Relaxed structures: P-3m1 MgO2H2(0001) on P63mc ZnO(10-10)

2 cells of MgO2H2(0001) on 1 of ZnO(10-10), with [11-20] along [1-210]; the film is strained by +3.6% and −3.7% in the plane and +0.4% along its normal. The learned potential PET-MAD placed the film on the substrate, for up to three pairs of terminations. DFT then relaxed up to 6 Å on each side of the interface, with the rest of the substrate held and the rest of the film rigid, and the same atoms of each slab alone.

The interface (16 H, 8 Mg, 32 O and 16 Zn atoms), relaxed in r2SCAN+rVV10:
72
Lattice="3.232 0 0 0 5.2019 0 0 0 53.76" pbc="T T F"
O 1.613 3.217 7.204
Zn 1.609 5.027 7.528
Zn 3.229 2.608 8.006
O 3.225 0.644 8.132
O 3.231 3.235 9.962
Zn 3.231 5.194 10.035
O 1.615 0.644 10.911
Zn 1.615 2.624 10.88
Zn 1.616 0.002 12.765
O 1.616 3.228 12.765
O 0 0.627 13.698
Zn 0 2.603 13.698
Zn 0 0.002 15.565
O 0 3.228 15.565
O 1.616 0.627 16.497
Zn 1.616 2.603 16.497
Zn 1.616 0.002 18.363
O 1.616 3.228 18.363
O 0 0.627 19.297
Zn 0 2.603 19.297
Zn 0 0.002 21.163
O 0 3.228 21.163
O 1.616 0.627 22.096
Zn 1.616 2.603 22.096
Zn 1.611 5.184 23.943
O 1.627 3.211 23.972
O 3.227 0.616 24.839
Zn 0.012 2.582 24.908
Zn 3.211 5.177 26.69
O 0.041 3.199 26.792
O 1.592 0.607 27.591
Zn 1.667 2.548 27.702
H 1.685 4.585 28.79
H 0.264 0.996 28.883
O 1.706 3.855 29.473
O 0.097 1.274 29.794
Mg 0.104 3.093 30.63
Mg 1.723 0.491 30.816
O 1.729 2.293 31.737
O 0.105 4.799 31.781
H 1.741 2.328 32.697
H 0.095 4.634 32.728
H 0.118 1.346 33.354
H 1.713 4.028 33.359
O 0.11 1.345 34.315
O 1.726 3.946 34.315
Mg 1.727 0.502 35.356
Mg 0.111 3.103 35.356
O 1.727 2.259 36.396
O 0.111 4.86 36.396
H 1.727 2.219 37.36
H 0.111 4.82 37.36
H 0.112 1.383 37.945
H 1.728 3.984 37.945
O 0.11 1.345 38.909
O 1.726 3.946 38.909
Mg 1.727 0.502 39.95
Mg 0.111 3.103 39.95
O 1.727 2.259 40.989
O 0.111 4.86 40.989
H 1.727 2.219 41.953
H 0.111 4.82 41.953
H 0.111 1.406 42.584
H 1.727 4.007 42.584
O 0.11 1.356 43.542
O 1.726 3.957 43.542
Mg 1.725 0.518 44.589
Mg 0.109 3.119 44.589
O 1.726 2.286 45.615
O 0.109 4.887 45.615
H 1.728 2.21 46.567
H 0.112 4.811 46.567

The strained slab of P-3m1 MgO2H2(0001) alone (16 H, 8 Mg and 16 O atoms), relaxed in r2SCAN+rVV10:
40
Lattice="3.232 0 0 0 5.2019 0 0 0 32" pbc="T T F"
H 0.115 1.375 7.081
H 1.73 3.976 7.081
O 0.113 1.305 8.035
O 1.729 3.906 8.035
Mg 1.729 0.471 9.068
Mg 0.113 3.072 9.068
O 1.729 2.231 10.111
O 0.113 4.832 10.111
H 1.727 2.19 11.072
H 0.111 4.791 11.072
H 0.111 1.373 11.702
H 1.727 3.974 11.702
O 0.111 1.334 12.662
O 1.727 3.935 12.662
Mg 1.728 0.49 13.703
Mg 0.112 3.091 13.703
O 1.728 2.248 14.743
O 0.112 4.849 14.743
H 1.728 2.208 15.707
H 0.112 4.808 15.707
H 0.113 1.372 16.291
H 1.729 3.973 16.291
O 0.111 1.334 17.255
O 1.727 3.935 17.255
Mg 1.728 0.49 18.296
Mg 0.112 3.091 18.296
O 1.728 2.248 19.336
O 0.112 4.849 19.336
H 1.728 2.208 20.299
H 0.112 4.808 20.299
H 0.112 1.395 20.93
H 1.728 3.996 20.93
O 0.111 1.345 21.888
O 1.727 3.946 21.888
Mg 1.726 0.506 22.936
Mg 0.11 3.107 22.936
O 1.726 2.274 23.962
O 0.11 4.875 23.962
H 1.729 2.198 24.914
H 0.113 4.799 24.914
